Relaxed structures: amorphous Zn53Ge30Sn17 oxide

A learned potential made each cell by melting and quenching, and DFT then relaxed it at 0 K.

A cell of the glass, with its volume free (Ge12O59Sn7Zn21), relaxed in r2SCAN+rVV10:
99
Lattice="10.7543 0 0 0 10.7543 0 0 0 10.7543" pbc="T T T"
O 0.05 6.114 0.05
Zn 0.253 8.046 0.016
O 5.695 9.939 0.115
O 10.001 3.704 0.537
Sn 7.744 9.33 0.493
Sn 4.855 1.026 0.69
O 8.227 0.585 0.946
Zn 6.471 4.329 1.05
O 7.925 5.809 0.959
O 9.698 9.108 0.975
O 1.756 3.71 1.108
Ge 9.565 5.328 1.053
O 4.615 3.091 1.242
Zn 2.972 8.977 1.179
O 0.552 0.936 1.677
O 3.626 10.649 1.922
Zn 0.126 2.757 1.983
Ge 3.213 3.777 2.065
O 7.526 3.154 2.22
O 7.07 8.559 2.185
O 5.989 0.77 2.438
Ge 7.633 1.414 2.409
O 1.325 8.723 2.36
O 5.987 5.577 2.634
Sn 10.465 10.146 2.619
O 3.246 5.417 2.733
O 9.928 6 2.688
Zn 7.848 6.907 2.716
O 4.156 8.1 2.672
Zn 2.227 0.945 2.752
Zn 5.557 9.584 2.961
Ge 4.581 6.473 3.178
O 2.795 2.687 3.382
O 8.843 0.67 3.522
O 10.143 3.509 3.618
Zn 0.408 7.517 3.615
O 9.617 8.718 3.749
Zn 6.844 4.271 3.89
Zn 2.621 9.182 3.933
O 1.184 10.714 4.123
Ge 9.813 5.089 4.367
O 8.063 5.885 4.497
O 6.434 9.634 4.726
Zn 9.365 2.212 4.802
O 0.526 6.01 4.821
O 7.49 2.738 4.855
O 4.96 6.66 4.924
Zn 8.332 9.556 4.871
Zn 3.5 2.712 5.161
O 5.18 3.914 5.336
O 3.85 9.844 5.253
O 1.753 8.12 5.36
O 4.992 1.443 5.48
Zn 1.126 0.669 5.875
Ge 5.408 10.474 5.926
O 9.626 4.346 6.039
O 2.809 5.203 6.077
Ge 4.544 5.378 6.132
Zn 6.987 6.758 6.124
Ge 6.383 2.37 6.152
Ge 1.675 6.598 6.23
O 10.188 1.514 6.318
O 2.308 2.099 6.465
O 9.217 9.485 6.591
O 6.914 0.689 6.697
Zn 2.834 9.295 6.841
Zn 8.745 0.518 7.231
O 5.689 5.79 7.346
O 6.659 8.42 7.285
Ge 9.826 5.378 7.43
O 0.527 6.338 7.535
O 8.472 6.483 7.532
O 7.019 3.183 7.626
O 2.832 7.469 7.557
O 4.632 10.306 7.635
O 1.749 10.664 7.769
Zn 10.626 2.568 7.869
O 4.379 2.968 8.081
Sn 8.563 8.441 8.161
Sn 2.918 1.594 8.315
O 10.082 4.263 8.739
Zn 0.184 10.392 8.812
O 9.72 1.132 8.894
Sn 5.745 9.279 8.939
Ge 5.85 3.214 8.96
O 1.436 2.738 9.059
O 10.304 8.647 9.059
Zn 6.233 6.336 9.209
O 7.686 10.156 9.191
Ge 2.986 7.13 9.287
O 4.687 7.598 9.539
O 2.653 5.467 9.655
O 7.373 7.812 9.826
Zn 8.155 1.315 9.902
O 3.515 0.814 10.014
O 6.044 4.625 9.957
O 6.306 1.929 10.114
Sn 0.994 4.394 10.08
O 2.171 8.283 10.351

A cell of the glass, with its volume free (Ge12O60Sn7Zn22), relaxed in r2SCAN+rVV10:
101
Lattice="10.7742 0 0 0 10.7742 0 0 0 10.7742" pbc="T T T"
Ge 6.269 4.12 0.183
O 7.662 5.19 0.369
Ge 9.117 0.091 0.534
O 0.086 10.704 0.487
O 3.298 7.451 0.593
O 8.472 9.215 0.56
O 1.944 4.356 0.708
Zn 9.41 4.558 0.781
O 2.929 1.481 1.033
Ge 4.621 6.467 1.11
Zn 10.083 8.017 1.144
Zn 6.492 9.306 1.063
Zn 1.622 6.315 1.154
O 5.116 10.682 1.151
O 5.826 3.05 1.451
O 6.131 7.334 1.609
O 10.043 3.026 1.715
O 10.221 6.013 1.833
Zn 1.375 2.873 1.923
Ge 3.734 0.364 2.167
O 8.838 0.551 2.241
O 4.402 5.522 2.538
O 2.605 9.846 2.451
Zn 0.4 10.659 2.483
Zn 4.423 3.571 2.726
O 0.14 8.809 2.717
O 2.04 6.635 3.029
Sn 8.71 2.39 3.069
O 1.043 1.454 3.203
O 6.654 9.27 3.179
O 8.165 4.402 3.277
Ge 9.358 5.753 3.327
Ge 6.762 7.551 3.314
O 8.483 7.253 3.354
O 2.514 3.609 3.472
O 4.014 1.25 3.677
Sn 1.888 8.465 3.698
O 7.198 1.566 4.115
Zn 1.621 5.164 4.237
Zn 4.128 6.28 4.354
Zn 7.586 10.392 4.379
O 5.255 3.646 4.52
O 3.953 8.347 4.548
O 10.461 5.3 4.613
O 6.071 6.558 4.557
Zn 6.757 4.725 4.703
Sn 2.182 2.058 4.759
O 9.725 2.356 4.828
Sn 5.464 1.796 5.193
O 1.216 8.454 5.522
O 5.807 10.581 5.508
O 9.038 10.105 5.604
O 2.805 5.807 5.666
O 1.208 0.654 5.788
Ge 4.691 9.261 5.857
O 1.193 3.473 6.04
Sn 9.976 3.938 6.111
O 8.038 4.662 6.123
Sn 10.083 0.862 6.236
O 3.65 2.045 6.189
O 8.441 7.451 6.293
Zn 2.115 7.209 6.811
O 3.417 9.999 6.77
Zn 1.542 9.807 6.895
Zn 2.693 4.342 6.978
O 6.308 2.198 7.076
O 5.693 8.372 7.059
Ge 8.216 6.038 7.307
O 9.46 2.356 7.44
Sn 9.459 8.763 7.353
O 4.528 4.56 7.537
O 9.912 5.34 7.564
Zn 3.621 0.766 7.847
O 0.448 7.666 7.818
O 10.639 10.347 7.778
Ge 5.301 3.165 8.193
Zn 4.929 6.395 8.151
O 3.384 7.42 8.235
O 7.934 9.859 8.192
O 6.796 5.925 8.316
Zn 7.358 1.138 8.495
Ge 6.285 9.282 8.482
O 1.657 5.19 8.616
O 5.621 0.107 8.806
O 4.012 2.282 9.03
Ge 10.745 6.354 8.976
O 9.021 7.159 8.956
Zn 9.879 2.463 9.333
O 6.568 3.218 9.448
O 1.053 2.328 9.517
O 2.909 10.405 9.497
Zn 3.057 8.508 9.729
Ge 1.339 4.018 9.888
O 10.348 4.516 9.884
O 6.116 8.306 9.928
O 8.56 1.264 10.098
Zn 7.399 6.805 10.051
Zn 4.463 0.852 10.343
Zn 1.624 0.671 10.421
O 5.049 5.383 10.534
O 0.521 7.139 10.515

A cell of the glass, with its volume free (Ge12O59Sn7Zn21), relaxed in r2SCAN+rVV10:
99
Lattice="10.7542 0 0 0 10.7542 0 0 0 10.7542" pbc="T T T"
Ge 4.837 9.953 0.148
O 3.016 5 0.168
O 9.155 5.409 0.192
O 8.533 0.172 0.297
Sn 0.904 2.709 0.314
Ge 10.023 9.864 0.304
O 5.703 4.678 0.453
Ge 5.865 6.637 0.562
Zn 8.875 7.287 0.62
Zn 2.037 10.653 0.563
O 9.812 2.973 0.945
O 0.891 9.157 1.014
O 4.615 2.675 1.359
Ge 6.319 3.291 1.538
Zn 8.707 1.612 1.578
Ge 9.995 4.774 1.648
O 7.226 7.003 1.634
O 0.982 4.327 1.688
O 4.473 6.708 1.653
O 9.362 8.963 1.747
O 4.22 10.123 1.826
O 1.782 1.421 1.857
Zn 2.475 5.595 1.966
O 10.268 6.585 2.187
Zn 3.772 1.214 2.283
Ge 0.507 8.032 2.394
O 7.005 1.941 2.466
Zn 3.797 8.355 2.587
O 2.128 7.375 2.681
O 6.347 4.483 2.992
O 9.144 4.22 3.125
O 9.525 1.06 3.269
Zn 0.638 1.406 3.377
O 3.468 4.572 3.404
Zn 9.263 9.94 3.442
Zn 4.927 5.899 3.542
Zn 7.209 7.67 3.456
O 5.25 7.912 3.857
O 0.245 9.05 3.85
O 3.804 1.734 4.122
Ge 7.757 4.563 4.121
Zn 7.836 1.672 4.218
O 7.85 9.195 4.378
Ge 3.158 3.324 4.536
O 1.397 3.074 4.692
O 7.646 6.158 4.789
O 0.826 0.601 5.238
O 2.975 9.341 5.231
O 7.453 3.307 5.325
Zn 3.784 0.351 5.417
O 4.265 6.29 5.553
Sn 0.944 9.347 5.724
Sn 4.78 8.302 5.769
O 5.608 10.194 5.777
O 8.015 0.899 5.962
Ge 0.633 2.197 6.06
O 9.837 2.927 6.122
O 3.819 3.52 6.175
Sn 7.702 9.671 6.31
O 1.011 7.514 6.499
O 6.666 7.899 6.744
O 9.64 9.197 6.673
Ge 4.35 5.099 6.839
Zn 7.728 6.174 6.777
Ge 8.318 2.452 7.008
O 6.025 5.062 7.315
Zn 5.623 0.624 7.402
O 3.743 0.769 7.352
O 1.332 2.078 7.626
Zn 2.52 7.257 7.714
O 4.141 8.364 7.72
O 1.09 9.851 7.804
O 6.689 2.129 7.969
O 3.118 5.438 7.999
O 9.216 6.449 7.974
O 8.287 4.022 8.062
Sn 10.475 7.963 8.127
Zn 3.166 2.421 8.174
Zn 2.998 9.954 8.217
O 6.996 10.084 8.272
O 9.124 1.415 8.382
Zn 0.149 0.693 8.463
Zn 6.068 8.12 8.645
O 4.68 3.422 9.099
Sn 6.566 4.229 9.136
Zn 9.702 4.887 9.095
O 1.219 7.186 9.218
Sn 7.492 0.945 9.539
O 0.547 3.926 9.499
Zn 1.761 5.389 9.506
O 6.48 6.328 9.614
O 9.546 8.663 9.836
O 3.283 9.946 10.094
O 2.703 2.3 10.23
O 0.336 0.552 10.432
O 5.687 0.594 10.366
O 7.196 2.827 10.632
O 5.651 8.435 10.581
Ge 3.949 3.568 10.702

A cell of the glass, with its volume free (Ge12O60Sn7Zn22), relaxed in r2SCAN+rVV10:
101
Lattice="10.8271 0 0 0 10.8271 0 0 0 10.8271" pbc="T T T"
O 4.623 7.234 0.009
O 2.24 2.609 0.137
O 8.951 5.355 0.091
O 10.033 2.105 0.275
O 6.156 9.784 0.258
O 7.348 1.588 0.44
Sn 2.637 7.153 0.49
Ge 8.914 0.767 0.712
O 0.466 7.425 0.839
O 4.132 0.839 0.901
O 1.259 10.816 1.075
O 0.337 4.917 1.374
Zn 5.701 8.269 1.442
O 7.682 7.901 1.529
Zn 1.943 3.917 1.565
O 3.139 5.453 1.619
Zn 7.818 5.914 1.656
O 6.464 4.557 1.893
Zn 6.601 2.698 2.019
Zn 0.234 1.553 2.103
O 2.768 8.412 2.059
O 9.444 0.561 2.356
Ge 4.675 0.52 2.502
Zn 0.144 6.49 2.592
Zn 1.337 9.626 2.647
O 4.31 3.041 2.781
Sn 4.719 5.022 2.868
O 5.074 7.016 2.943
O 6.248 1.129 2.993
O 1.394 2.699 2.99
O 5.071 9.647 2.977
O 9.062 6.319 3.112
Zn 8.817 8.377 3.082
O 3.305 0.804 3.527
O 0.022 8.477 3.568
Sn 3.756 8.27 3.83
Ge 2.923 2.584 3.874
O 0.298 5.193 4.24
Zn 6.517 10.446 4.245
O 3.015 4.443 4.309
O 8.236 9.675 4.391
O 2.328 9.579 4.561
O 5.595 5.09 4.718
O 2.287 7.048 4.764
Sn 9.275 5.668 4.974
Ge 1.805 5.394 5.1
O 7.657 6.938 5.289
Ge 5.92 6.63 5.441
O 5.017 8.137 5.433
O 2.66 2.079 5.547
O 8.463 3.962 5.512
Sn 0.849 8.497 5.501
Zn 3.425 0.24 5.586
O 5.361 0.018 5.747
Ge 8.761 10.241 5.977
O 8.198 1.062 6.122
O 10.267 7.106 6.106
O 10.528 10.101 6.237
Zn 9.191 2.642 6.696
O 1.555 5.039 6.793
Zn 6.361 1.307 6.86
Zn 1.821 3.108 6.898
Zn 7.066 4.536 6.871
Zn 8.482 7.499 7.082
O 7.849 9.257 7.124
O 5.803 3.131 7.161
O 5.883 6.179 7.163
Zn 5.741 9.44 7.163
O 2.506 10.42 7.2
O 0.124 2.267 7.4
O 1.66 8.043 7.35
Zn 0.828 0.449 7.457
O 8.591 5.586 7.603
Zn 0.735 6.439 7.964
O 3.056 2.718 8.316
O 4.426 8.38 8.271
O 6.123 0.139 8.373
Ge 2.788 9.12 8.39
Ge 4.668 3.364 8.488
O 8.766 2.542 8.711
O 4.139 4.981 8.981
Sn 5.369 6.595 9.085
Ge 10.452 2.43 9.334
Ge 8.348 5.94 9.332
O 10.12 6.756 9.28
O 7.316 7.458 9.325
O 0.776 0.914 9.408
O 0.235 4.096 9.459
O 6.799 4.953 9.481
Zn 2.289 4.07 9.598
O 3.369 10.816 9.572
O 5.406 2.496 9.839
Zn 7.326 3.08 9.89
O 1.755 5.934 9.932
O 1.977 8.681 9.929
Sn 5.331 0.442 10.118
Ge 2.222 0.884 10.625
Ge 10.816 5.688 10.65
Zn 7.788 8.877 10.593
O 9.297 10.097 10.613
Zn 0.238 9.227 10.775

A cell of the glass, with its volume free (Ge12O59Sn7Zn21), relaxed in r2SCAN+rVV10:
99
Lattice="10.8442 0 0 0 10.8442 0 0 0 10.8442" pbc="T T T"
O 8.651 9.632 0.017
O 9.751 5.063 0.056
Ge 5.022 5.672 0.121
O 0.845 0.556 0.243
Ge 4.676 1.162 0.193
O 9.018 1.882 0.42
O 6.594 4.892 0.356
Zn 6.874 8.187 0.386
O 6.365 1.011 0.606
Ge 1.983 4.964 0.696
Ge 8.194 5.65 0.683
O 5.147 7.321 0.664
O 3.726 4.832 0.957
Zn 9.762 0.17 1.073
Zn 10.238 3.351 1.085
Zn 1.134 8.081 1.072
O 1.35 3.454 1.296
Zn 2.035 1.628 1.463
Zn 7.478 2.436 1.48
O 3.948 1.893 1.572
O 1.031 6.116 1.636
O 7.958 7.141 1.877
O 8.351 4.302 1.97
O 0.919 8.428 2.904
O 9.746 0.066 3.022
Zn 5.192 1.625 3.204
O 7.26 1.668 3.232
O 3.174 6.474 3.186
O 1.509 1.356 3.302
O 10.148 3.059 3.272
O 5.703 7.892 3.441
Sn 1.164 6.498 3.618
Ge 7.346 7.266 3.569
Zn 0.366 9.988 3.793
O 5.048 3.399 3.866
Sn 8.818 4.571 3.895
O 4.328 0.147 3.989
Zn 3.559 4.442 3.971
O 1.629 4.395 4.094
O 7.19 5.666 4.224
Sn 8.941 1.468 4.268
Ge 0.902 2.743 4.261
O 10.171 5.945 4.268
Ge 4.31 7.232 4.266
Zn 2.672 0.578 4.707
O 8.135 8.319 4.731
O 3.788 8.604 5.189
O 8.175 3.288 5.298
O 10.632 1.88 5.401
Zn 6.063 3.199 5.412
O 4.38 5.835 5.353
O 1.303 7.199 5.525
O 2.302 2.369 5.578
O 1.251 10.227 5.569
Zn 5.032 10.29 5.564
O 8.746 0.287 5.947
O 5.991 1.34 6.145
Zn 10.659 6.236 6.306
Sn 2.295 8.681 6.541
Zn 10.71 0.338 6.685
O 8.746 6.173 6.67
Sn 7.761 7.877 6.671
O 6.595 9.669 6.739
Ge 7.287 0.477 6.912
Zn 7.938 4.488 7.037
Ge 2.039 3.124 7.149
O 6.028 4.282 7.083
O 0.62 4.129 7.204
Sn 4.515 5.792 7.348
O 5.954 7.245 7.342
O 3.853 9.984 7.296
O 3.496 3.972 7.5
O 3.021 7.134 7.847
O 8.811 8.813 8.111
Zn 5.274 8.891 8.125
O 0.074 6.585 8.242
O 1.268 9.003 8.196
O 1.99 1.627 8.265
O 10.25 0.666 8.524
O 8.87 3.887 8.542
Zn 3.535 0.424 8.616
O 7.449 1.036 8.552
Zn 5.212 3.373 8.558
Sn 10.619 4.743 9.031
Ge 1.472 7.438 9.111
Zn 8.905 2.136 9.275
O 4.835 5.282 9.279
O 4.616 1.882 9.422
Ge 0.685 1.317 9.507
Ge 9.252 8.332 9.734
O 0.213 2.952 9.852
O 1.59 5.41 9.865
O 5.915 9.297 9.878
Zn 7.212 10.75 10.082
O 8.106 6.997 10.175
O 0.015 8.044 10.323
O 2.499 7.82 10.546
O 3.605 10.667 10.566
Zn 4.105 8.806 10.709

A cell of the glass, with its volume free (Ge13O60Sn6Zn22), relaxed in r2SCAN+rVV10:
101
Lattice="10.739 0 0 0 10.739 0 0 0 10.739" pbc="T T T"
O 9.223 4.245 0.324
O 1.471 3.386 0.433
O 8.033 10.536 0.494
O 3.972 2.837 0.719
O 2.44 0.768 0.829
O 3.76 5.537 0.843
Zn 0.623 0.362 0.983
O 9.918 1.755 1.1
Ge 5.532 2.141 1.126
Sn 5.754 5.608 1.413
O 8.313 7.811 1.405
O 5.407 7.626 1.536
O 6.22 3.616 1.729
O 1.777 8.46 1.72
Ge 8.759 0.52 1.989
Zn 2.716 3.83 1.956
Zn 2.956 7.002 1.968
Zn 9.016 3.46 2.073
O 10.175 10.167 2.189
O 5.214 0.884 2.341
Zn 6.656 8.774 2.337
O 7.809 5.235 2.456
Zn 3.179 0.819 2.63
O 1.95 5.347 2.787
Ge 8.547 6.773 2.755
O 7.983 1.921 2.89
Zn 0.369 8.673 2.938
O 10.287 6.734 3.05
O 7.653 10.195 3.085
O 5.149 5.333 3.363
O 3.033 2.588 3.537
Ge 0.475 5.315 3.632
O 10.224 3.899 3.652
Zn 6.68 4.011 3.702
O 3.277 7.346 3.92
Sn 6.469 0.821 4.034
O 7.601 7.54 4.01
O 2.457 10.409 4.041
O 5.637 2.622 4.567
Ge 4.232 6.078 4.638
Zn 3.799 9.07 4.608
O 5.386 10.031 4.771
O 10.718 8.763 4.934
O 10.298 0.745 4.959
Ge 3.912 2.896 5.026
Zn 10.377 2.674 5.265
O 7.143 4.975 5.326
O 0.823 5.901 5.297
O 3.612 4.644 5.493
Sn 1.15 10.468 5.49
Zn 8.928 10.166 5.661
O 7.483 0.729 5.767
O 5.067 7.036 5.88
Sn 7.063 6.953 5.853
O 1.413 2.93 6.021
Ge 0.778 7.535 5.985
O 2.224 8.52 6.186
O 3.967 2.014 6.54
O 9.021 3.234 6.52
O 7.658 8.703 6.499
Zn 1.778 4.618 6.652
Zn 6.164 10.073 6.656
Ge 7.742 4.344 6.899
O 1.374 0.27 7.375
O 10.529 7.302 7.4
Zn 8.089 1.677 7.48
Zn 2.266 2.062 7.547
O 7.893 6.023 7.503
O 4.512 9.589 7.531
O 9.684 10.01 7.536
Zn 3.453 7.875 7.634
O 2.035 6.068 7.824
O 6.739 3.315 7.873
Zn 5.247 2.161 8.128
Zn 8.79 8.311 8.11
O 6.632 0.513 8.253
Ge 10.714 0.248 8.603
O 10.664 4.539 8.674
Ge 0.311 6.253 8.844
O 9.506 1.595 8.884
O 3.135 3.593 9.033
O 4.42 6.881 8.98
O 3.748 1.187 9.136
Ge 3.941 10.158 9.092
O 2.581 9.11 9.2
O 1.159 1.704 9.339
O 7.428 8.883 9.483
Sn 3.149 5.513 9.613
O 9.63 7.105 9.664
Ge 6.791 10.616 9.919
Sn 10.439 3.041 10.098
Zn 5.841 7.74 10.07
O 0.023 9.933 10.091
Zn 8.402 5.739 10.242
O 1.454 6.539 10.223
O 5.186 9.809 10.327
O 6.331 1.609 10.443
Ge 2.661 2.202 10.368
O 6.56 5.89 10.387
Zn 1.503 8.564 10.616
Zn 9.13 8.864 10.736
